Relaxed structures: amorphous Ge11Te60S29

A learned potential made each cell by melting and quenching, and DFT then relaxed it at 0 K.

A cell of the glass, with its volume free (11 Ge, 29 S and 60 Te atoms), relaxed in r2SCAN+rVV10:
100
Lattice="14.805 0 0 0 14.805 0 0 0 14.805" pbc="T T T"
S 6.158 14.269 0.138
Te 12.005 6.426 0.243
Te 9.128 3.772 0.256
S 10.662 12.172 0.596
S 6.896 2.988 0.7
Te 14.358 9.855 0.703
Te 4.218 4.971 0.959
S 9.343 0.44 1.395
Te 2.845 11.742 1.397
Ge 7.197 0.904 1.462
Te 14.377 14.35 1.535
Te 12.389 1.548 1.596
Te 14.77 4.712 1.582
Te 6.724 12.096 1.601
Te 3.656 0.27 1.751
Te 6.39 7.823 1.818
Te 1.891 9.163 2.046
Ge 9.12 13.106 2.006
Te 10.508 9.469 2.606
Te 9.718 4.908 2.732
Te 1.344 1.214 2.876
S 0.015 6.647 2.95
Te 12.388 7.348 3.251
Te 7.191 5.778 3.444
Te 13.158 3.289 3.502
Te 3.509 4.188 3.469
Te 7.34 9.821 3.549
Te 13.215 12.375 3.539
S 6.597 0.678 3.629
Te 3.273 12.439 4.21
S 9.579 13.122 4.22
S 3.459 6.517 4.348
Ge 8.459 0.19 4.774
Te 4.567 10.125 4.799
S 10.141 1.67 5.002
S 12.022 10.575 5.076
Te 13.695 8.915 5.23
Te 13.265 14.279 5.532
S 1.881 6.587 5.621
Te 9.91 5.585 6.006
S 7.069 3.308 6.141
Te 6.023 7.397 6.296
S 4.201 1.008 6.483
S 1.051 2.832 6.5
Ge 9.27 3.111 6.481
S 13.698 5.513 6.489
Te 8.076 11.072 6.738
S 7.628 14.554 6.823
Te 0.791 13.82 6.929
Ge 6.278 1.5 7.184
S 4.31 4.374 7.213
Te 5.436 11.712 7.468
Ge 3.013 2.601 7.565
Ge 2.95 6.095 7.564
Te 8.255 8.47 7.556
Te 11.859 6.352 7.798
Te 0.03 11.13 7.817
Te 11.772 11.952 7.927
Ge 0.005 4.216 7.964
S 4.335 7.74 8.12
S 9.765 2.557 8.579
Te 2.699 10.639 8.716
S 1.391 5.627 9.08
S 7.238 5.387 9.256
S 6.272 1.827 9.4
S 13.569 3.114 9.373
Te 3.135 13.29 9.362
Te 11.831 14.264 9.461
Te 13.991 8.744 9.567
Ge 7.952 3.309 9.663
Te 11.267 9.946 9.811
Te 2.516 1.894 10.024
Te 5.909 12.504 10.15
Te 8.756 11.737 10.401
Te 12.015 4.817 10.669
Te 14.35 14.059 10.676
S 6.544 8.577 10.799
Te 4.086 3.808 11.247
Ge 7.538 6.595 11.182
S 2.965 7.559 11.311
Te 1.152 9.786 11.636
Te 10.043 6.995 11.689
S 8.355 3.27 11.842
Ge 4.94 7.912 12.249
Te 11.608 0.949 12.316
Te 1.712 4.838 12.405
Te 8.807 0.999 12.519
Te 14.087 11.947 12.47
S 6.024 5.957 12.784
Te 8.065 11.077 12.984
Te 12.397 3.473 13.164
Te 3.357 11.25 13.217
Te 1.597 13.692 13.156
Te 13.972 7.989 13.518
Te 0.965 2.341 13.604
S 9.79 12.751 13.657
Te 3.507 1.197 13.85
S 4.888 9.219 14.007
Te 2.144 6.532 14.773
Te 10.101 8.476 14.767

A cell of the glass, with its volume free (11 Ge, 29 S and 60 Te atoms), relaxed in r2SCAN+rVV10:
100
Lattice="14.882 0 0 0 14.882 0 0 0 14.882" pbc="T T T"
Te 2.374 11.702 0.096
Ge 12.114 0.948 0.204
Te 8.97 11.888 0.424
S 11.113 5.2 0.567
Te 6.452 13.091 0.562
S 13.625 2.484 0.83
Te 5.883 2.758 0.762
S 10.245 1.924 1.021
Te 2.197 7.692 1.044
Te 14.452 13.189 0.958
Ge 12.446 6.877 1.126
S 11.037 8.591 1.408
S 12.189 14.011 1.474
Ge 11.778 3.402 1.689
Te 7.408 6.66 2.073
Te 5.05 11.385 2.187
S 2.064 1.036 2.451
S 0.102 9.644 2.561
Te 7.607 4.032 2.677
S 13.768 6.404 2.845
Te 3.406 5.554 3.132
Te 13.232 11.127 3.131
Ge 0.701 14.247 3.12
Te 9.608 12.106 3.153
Te 7.638 0.575 3.294
Ge 10.662 8.577 3.623
Te 8.349 9.752 3.736
Te 5.304 7.372 3.819
S 11.813 3.429 3.919
S 0.509 3.646 4.097
S 2.128 12.879 4.116
Ge 12.351 5.552 4.329
S 13.857 0.047 4.359
Ge 2.211 2.208 4.365
S 10.351 6.52 4.442
Te 5.277 14.768 4.519
Te 1.529 9.194 4.578
Te 4.485 3.328 4.665
S 12.194 9.62 4.831
Te 5.702 12.04 4.829
Te 9.434 0.968 5.361
Te 0.92 11.536 5.883
S 2.085 1.021 6.239
Ge 14.793 3.985 6.209
Ge 14.81 0.481 6.349
Te 9.241 3.536 6.312
S 13.322 5.682 6.312
Te 7.353 6.989 6.577
Te 9.06 12.723 6.733
S 13.674 2.271 7.1
S 8.611 10.386 7.162
Te 11.837 12.919 7.221
S 1.693 4.65 7.377
Te 14.413 9.175 7.374
Te 3.517 8.568 7.785
S 14.68 13.792 7.861
Te 5.676 5.468 8.032
Te 3.53 13.15 8.059
Te 5.636 0.028 8.159
Te 9.662 7.186 8.292
Te 7.456 3.26 8.36
Te 4.861 10.749 8.812
Te 12.289 10.194 9.005
Te 12.118 0.18 9.237
Ge 1.053 3.96 9.406
Te 1.282 8.215 9.359
Te 8.791 9.942 9.566
S 13.823 4.44 9.741
S 1.612 1.834 9.88
S 7.674 12.313 9.877
Te 9.517 0.637 10.067
Te 12.461 7.685 10.481
Te 8.462 6.19 10.642
S 5.125 2.882 10.781
Te 5.871 0.592 10.936
S 2.393 4.959 10.914
Te 6.256 8.513 11.051
Te 0.592 12.383 11.07
Te 10.981 4.35 11.24
Te 11.522 12.182 11.247
Te 3.062 13.71 11.334
Te 13.168 2.484 11.382
Ge 2.957 2.817 11.398
S 7.449 12.728 11.814
Te 10.353 8.254 12.212
Te 8.887 2.978 12.381
Te 3.595 8.284 12.354
Te 9.516 14.126 12.538
S 12.176 0.485 12.944
Te 14.75 6.035 12.997
Te 0.916 10.464 13.01
Te 7.387 9.565 13.316
Te 11.864 10.5 13.303
S 2.674 2.299 13.484
Te 8.074 5.423 13.678
Te 2.716 14.533 13.964
Te 5.386 4.925 14.075
S 13.765 7.713 14.414
Te 4.738 8.608 14.79
Te 1.827 5.209 14.859

A cell of the glass, with its volume free (11 Ge, 29 S and 60 Te atoms), relaxed in r2SCAN+rVV10:
100
Lattice="14.8666 0 0 0 14.8666 0 0 0 14.8666" pbc="T T T"
Ge 10.282 8.38 0.034
Te 4.674 9.722 0.116
Ge 8.607 13.851 0.339
S 8.801 1.174 0.446
Te 2.399 8.072 0.657
Ge 9.798 11.229 0.675
Te 5.068 14.423 1.037
S 9.675 6.522 1.071
S 12.731 1.079 1.212
Ge 13.815 14.028 1.239
Te 0.803 4.666 1.345
Te 1.539 14.396 1.328
S 11.368 9.827 1.403
S 5.857 6.722 2.09
Te 6.201 4.422 2.207
S 9.077 12.668 2.225
S 5.366 10.147 2.258
Te 13.249 5.159 2.73
Te 2.189 2.888 2.943
S 13.219 12.615 2.863
Te 14.479 8.385 3.154
Te 8.833 3.483 3.26
Te 6.029 13.263 3.833
Te 11.16 0.726 4.013
S 0.946 10.313 4.007
Te 7.454 8.516 4.088
S 2.738 6.717 4.156
S 1.561 13.913 4.292
Te 5.85 1.11 4.385
Te 10.183 5.525 4.392
Ge 3.303 4.587 4.637
Ge 14.217 13.604 4.578
S 5.526 4.338 4.688
Te 12.252 9.001 4.709
S 13.407 0.814 4.901
Te 14.429 5.3 5.241
Te 8.527 10.945 5.249
Te 4.29 11.915 5.478
Te 4.196 7.947 5.63
Te 1.944 1.124 5.697
Te 8.263 6.714 5.989
Ge 0.174 10.502 6.095
Te 9.995 14.427 6.215
S 13.842 12.401 6.409
Te 12.961 3.501 6.7
S 13.679 8.809 6.653
Te 2.446 4.048 7.086
Te 6.07 1.321 7.223
Te 10.169 10.011 7.184
Te 8.107 3.203 7.517
Te 6.308 11.738 7.469
S 11.398 5.123 7.6
S 1.824 10.596 7.616
Te 3.206 14.458 7.727
Te 2.701 8.31 7.919
Te 10.161 1.465 8.174
Te 4.676 5.505 8.155
Te 13.735 0.384 9.142
S 14.593 6.376 9.073
Ge 12.419 5.947 9.379
Te 7.153 7.763 9.403
Te 8.307 10.395 9.491
Te 13.413 11.046 9.627
Te 4.42 12.027 9.674
S 11.184 7.787 9.797
Te 2.65 1.332 9.875
Te 10.162 13.285 9.896
Te 5.39 1.811 10.243
Te 0.246 13.081 10.35
Te 14.422 2.449 10.801
Te 5.163 4.62 10.785
Te 14.855 7.687 11.079
Te 5.15 7.806 11.325
S 12.065 4.931 11.362
Te 11.367 11.176 11.409
Te 8.086 14.366 11.388
Te 6.451 11.541 11.502
S 8.662 1.973 11.635
Ge 10.963 6.827 11.802
Te 2.001 10.861 12.237
S 8.841 6.436 12.283
S 11.71 0.683 12.719
Te 3.592 13.161 12.75
Te 0.257 5.662 12.938
Te 5.182 1.167 13.37
Ge 9.93 1.865 13.437
Te 2.746 2.344 13.406
S 11.9 8.107 13.382
Te 1.187 14.754 13.387
Te 2.98 6.173 13.546
Te 13.551 1.922 13.675
Te 13.474 12.642 13.924
S 10.11 12.792 13.956
Te 5.98 7.186 14.128
S 10.733 3.795 14.243
Ge 9.035 5.249 14.184
S 7.03 4.4 14.333
S 8.523 9.709 14.477
Te 0.374 10.498 14.462
S 6.583 13.1 14.592

A cell of the glass, with its volume free (11 Ge, 29 S and 60 Te atoms), relaxed in r2SCAN+rVV10:
100
Lattice="14.8696 0 0 0 14.8696 0 0 0 14.8696" pbc="T T T"
Te 3.167 5.346 0.338
Te 1.908 8.687 0.287
S 11.759 13.898 0.419
Te 13.98 5.962 0.523
Te 6.002 7.378 0.578
Te 3.908 14.267 0.687
Ge 9.863 12.676 0.755
S 7.934 13.692 0.99
Te 4.123 10.193 1.058
Te 1.923 1.292 1.525
Te 8.114 8.952 1.495
Te 4.751 3.215 1.568
Te 0.218 11.828 1.728
Te 7.51 3.988 2.436
Te 13.983 3.057 2.589
Te 10.541 11.005 2.581
Te 6.679 12.19 2.594
Te 2.712 12.026 2.802
Te 1.038 8.235 2.87
S 14.152 9.943 2.956
Te 10.377 3.895 3.058
S 3.492 6.001 3.408
Te 10.17 1.119 3.641
Te 5.589 14.549 3.568
Te 11.525 7.4 3.725
Te 13.701 0.463 3.768
Te 8.694 7.709 3.905
Te 1.589 0.221 4.144
Te 2.713 4.002 4.626
Te 5.404 6.896 4.601
S 6.87 3.191 4.722
Te 10.569 12.849 4.708
Te 0.005 4.515 4.86
Ge 8.157 1.471 5.315
Te 5.113 11.173 5.338
Te 11.451 5.236 5.394
Te 13.379 12.498 5.642
S 6.984 14.467 5.6
Te 4.119 8.729 6.218
Te 12.95 1.835 6.488
Te 7.71 11.145 6.483
S 0.908 11.495 6.471
Te 10.903 9.332 7.028
S 3.258 14.187 6.979
S 8.869 1.909 7.416
S 5.025 2.112 7.443
Te 7.695 8.544 7.415
Te 11.968 14.179 7.38
Te 0.648 6.438 7.615
Te 3.324 5.768 7.713
Ge 1.894 12.679 7.987
S 1.294 2.419 8.155
S 6.842 4.939 8.238
Ge 6.984 2.725 8.333
Te 12.039 7.316 8.44
Ge 4.549 0.226 8.549
Te 9.2 5.611 8.569
S 12.427 2.901 8.687
Te 11.003 11.337 8.835
S 6.303 13.762 8.921
S 3.325 11.448 9.196
S 0.374 13.796 9.182
Ge 14.49 3.156 9.478
Ge 1.433 0.812 9.713
Te 6.369 9.093 9.811
Te 3.597 7.459 9.96
Te 14.761 5.654 10.152
S 9.528 14.411 10.357
Ge 7.324 0.017 10.547
S 3.491 0.527 10.508
S 6.951 2.216 10.517
S 0.138 10.116 10.587
Te 8.398 10.884 10.793
Ge 2.237 10.834 11.051
S 0.046 1.737 11.206
Te 9.626 4.904 11.209
Te 10.743 8.991 11.36
Te 10.584 1.322 11.621
Te 5.131 5.845 11.593
S 12.925 13.23 11.752
Ge 14.474 11.628 12.13
S 12.51 7.244 12.169
S 3.64 9.598 12.162
Te 5.261 12.163 12.416
Te 8.76 7.236 12.533
S 1.625 12.495 12.471
S 6.699 14.214 12.595
Te 3.048 4.386 12.668
S 7.003 10.627 12.873
Te 14.513 4.078 13.454
S 9.947 11.618 13.641
Ge 12.016 12.4 13.62
Te 8.974 1.547 13.872
S 13.449 10.706 13.896
Te 10.488 3.856 14.25
Te 5.326 1.571 14.321
Te 7.402 5.191 14.35
Te 11.555 7.073 14.332
Te 13.02 1.923 14.412
Te 0.295 0.086 14.473

A cell of the glass, with its volume free (11 Ge, 29 S and 60 Te atoms), relaxed in r2SCAN+rVV10:
100
Lattice="14.7652 0 0 0 14.7652 0 0 0 14.7652" pbc="T T T"
Te 0.225 11.82 0.375
S 12.796 2.261 0.546
Te 7.774 4.343 0.545
Te 8.554 9.718 0.462
Te 1.313 1.403 0.552
Te 4.823 7.157 0.691
Te 12.639 9.837 0.666
Te 1.72 4.718 0.821
Te 2.63 13.46 0.911
S 3.218 2.688 1.156
S 9.483 1.005 1.507
Te 10.479 10.98 2.068
Te 10.523 6.829 2.162
Te 3.509 10.585 2.307
Ge 13.158 1.554 2.653
S 12.659 14.135 2.706
S 5.84 1.292 2.769
Te 5.771 8.995 2.868
Te 14.233 9.924 2.962
S 0.505 1.892 3.1
S 5.237 4.804 3.097
S 14.14 5.674 3.343
Te 6.33 13.831 3.722
S 11.745 2.819 3.862
S 2.592 7.338 3.934
Ge 12.362 6.876 4.014
Te 8.418 7.036 3.994
Te 1.128 12.956 4.13
Ge 6.188 3.03 4.161
S 8.422 3.36 4.305
S 12.734 8.965 4.644
S 2.508 11.045 4.566
Ge 3.924 5.686 4.707
S 9.777 0.14 4.801
Te 9.045 12.555 4.796
Ge 11.841 14.096 4.8
Ge 0.967 6.102 4.86
Te 2.684 0.354 5.219
S 2.26 4.329 5.328
Te 6.147 10.631 5.373
S 11.509 12.006 5.366
Te 8.61 9.303 5.599
S 11.396 5.984 5.837
Ge 12.391 2.415 5.946
S 5.16 2.891 6.077
Te 4.777 13.709 6.101
S 13.261 0.37 6.172
S 5.297 6.593 6.248
Ge 8.68 3.415 6.533
S 0.163 7 6.748
S 14.107 3.586 6.755
Ge 13.205 5.617 7.09
S 10.691 2.74 7.36
S 8.603 5.492 7.386
Te 6.956 1.688 7.47
Te 3.83 8.02 7.599
Te 8.058 12.3 7.736
Te 1.189 11.733 7.788
Te 10.979 9.363 8.407
Te 1.468 14.393 8.57
Te 10.304 13.605 8.662
Te 2.194 2.972 8.895
Te 6.756 5.351 8.905
S 12.458 6.03 9.13
Te 7.096 8.88 9.261
Te 8.935 1.086 9.629
Te 2.906 10.577 9.621
S 9.385 8.059 9.657
Te 4.624 2.635 9.884
Te 4.994 14.492 9.907
Te 12.81 1.308 9.959
Te 3.624 6.511 9.958
Te 12.155 10.958 10.283
Te 14.347 5.262 10.439
Te 7.113 11.431 10.351
Te 14.502 14.08 10.834
S 7.14 0.117 10.995
Te 8.184 4.421 11.116
Te 5.013 8.401 11.537
Te 13.957 9.124 11.532
Te 12.979 3.339 11.807
Te 1.286 10.912 11.978
Te 2.039 1.2 12.378
Te 9.547 12.907 12.503
Te 10.867 6.926 12.561
Te 4.241 2.909 12.797
Te 2.194 5.221 12.9
Te 10.187 9.655 12.943
Te 3.647 13.432 13.02
S 9.852 1.966 13.06
Te 6.645 5.88 13.223
Te 11.925 13.448 13.827
Te 3.287 8.933 13.909
Te 5.294 11.109 13.992
S 6.577 0.402 14.189
Te 0.347 7.195 14.202
Te 12.635 5.891 14.408
Ge 8.213 1.879 14.632
Te 7.687 12.98 14.638
Ge 11.055 0.98 14.675

A cell of the glass, with its volume free (11 Ge, 29 S and 60 Te atoms), relaxed in r2SCAN+rVV10:
100
Lattice="14.9332 0 0 0 14.9332 0 0 0 14.9332" pbc="T T T"
S 8.66 8.866 0.031
S 7.761 0.391 0.634
Te 13.595 14.402 0.603
S 0.538 5.546 0.677
Te 10.854 14.839 0.886
Te 6.136 13.704 1.424
Te 10.719 2.58 1.644
Te 2.216 3.848 1.658
Te 14.591 11.306 1.829
Te 7.216 5.05 2.191
Te 0.454 8.641 2.198
S 3.57 11.578 2.202
Te 9.095 8.735 2.438
Te 7.88 11.734 2.375
Te 11.113 6.662 2.466
Te 13.581 3.359 2.845
Te 6.291 7.563 2.795
S 1.51 14.747 2.867
Te 3.457 6.597 3.031
Ge 1.645 12.512 2.991
S 4.023 2.285 3.355
S 0.833 4.355 3.557
Te 6.793 1.276 3.924
Te 12.055 10.638 4.038
Te 9.07 4.876 4.203
Te 9.118 14.757 4.285
Ge 2.969 0.656 4.38
Te 12.136 13.276 4.692
Te 13.698 1.431 4.835
Te 0.141 8.253 4.991
Te 3.089 8.53 5.101
S 1.243 11.801 5.079
Te 12.168 7.069 5.157
S 4.293 13.905 5.158
Te 3.818 4.775 5.293
Te 10.127 9.247 5.578
Te 7.545 10.968 5.59
Te 7.325 3.22 5.928
S 1.966 1.485 6.267
Ge 2.82 12.704 6.348
Te 8.308 13.455 6.567
S 3.533 6.806 6.739
Te 12.853 3.05 6.942
Te 9.509 1.627 7.052
Te 13.508 13.452 7.114
Te 14.902 4.9 7.235
S 3.669 1.537 7.436
S 3.897 11.054 7.465
Te 9.098 6.415 7.642
Te 6.667 7.697 7.631
Te 0.646 8.438 8.131
Te 3.913 3.841 8.183
S 1.96 13.684 8.18
Te 13.04 7.402 8.255
Te 7.532 10.142 8.504
Te 11.784 14.921 8.701
Te 11.888 9.918 8.899
Ge 3.552 12.48 9.168
S 5.546 13.461 9.227
Te 1.42 4.126 9.463
Te 9.406 2.47 9.693
Te 11.399 4.362 9.749
Te 10.27 12.936 10.114
S 6.084 1.817 10.278
Te 9.408 6.347 10.465
Te 14.108 10.208 10.577
S 3.364 6.876 10.904
Ge 5.312 14.8 10.983
S 4.34 8.675 11.112
S 2.886 11.621 11.122
S 3.161 0.391 11.313
Te 7.742 8.901 11.324
Te 14.613 1.375 11.738
S 14.901 13.833 11.732
Te 13.886 4.596 11.848
S 6.434 5.032 11.759
Te 10.023 10.197 12.004
Ge 2.137 13.504 12.101
Ge 6.387 2.856 12.267
Te 11.668 7.507 12.418
Ge 4.441 5.687 12.52
S 6.519 13.78 12.556
Te 10.557 14.056 12.705
S 8.463 2.342 12.893
Te 13.252 11.038 13.098
Te 2.949 3.682 13.155
Ge 8.185 0.134 13.337
Te 0.924 6.038 13.31
Ge 4.104 9.017 13.343
Te 10.005 5.757 13.776
S 5.012 2.326 13.871
S 2.08 9.733 14.033
Te 12.054 3.75 14.24
S 5.291 10.725 14.151
S 4.723 7.077 14.257
S 2.583 13.456 14.323
Te 14.559 1.815 14.527
Te 12.926 8.727 14.635
Te 9.231 11.223 14.66
Ge 3.287 11.427 14.893
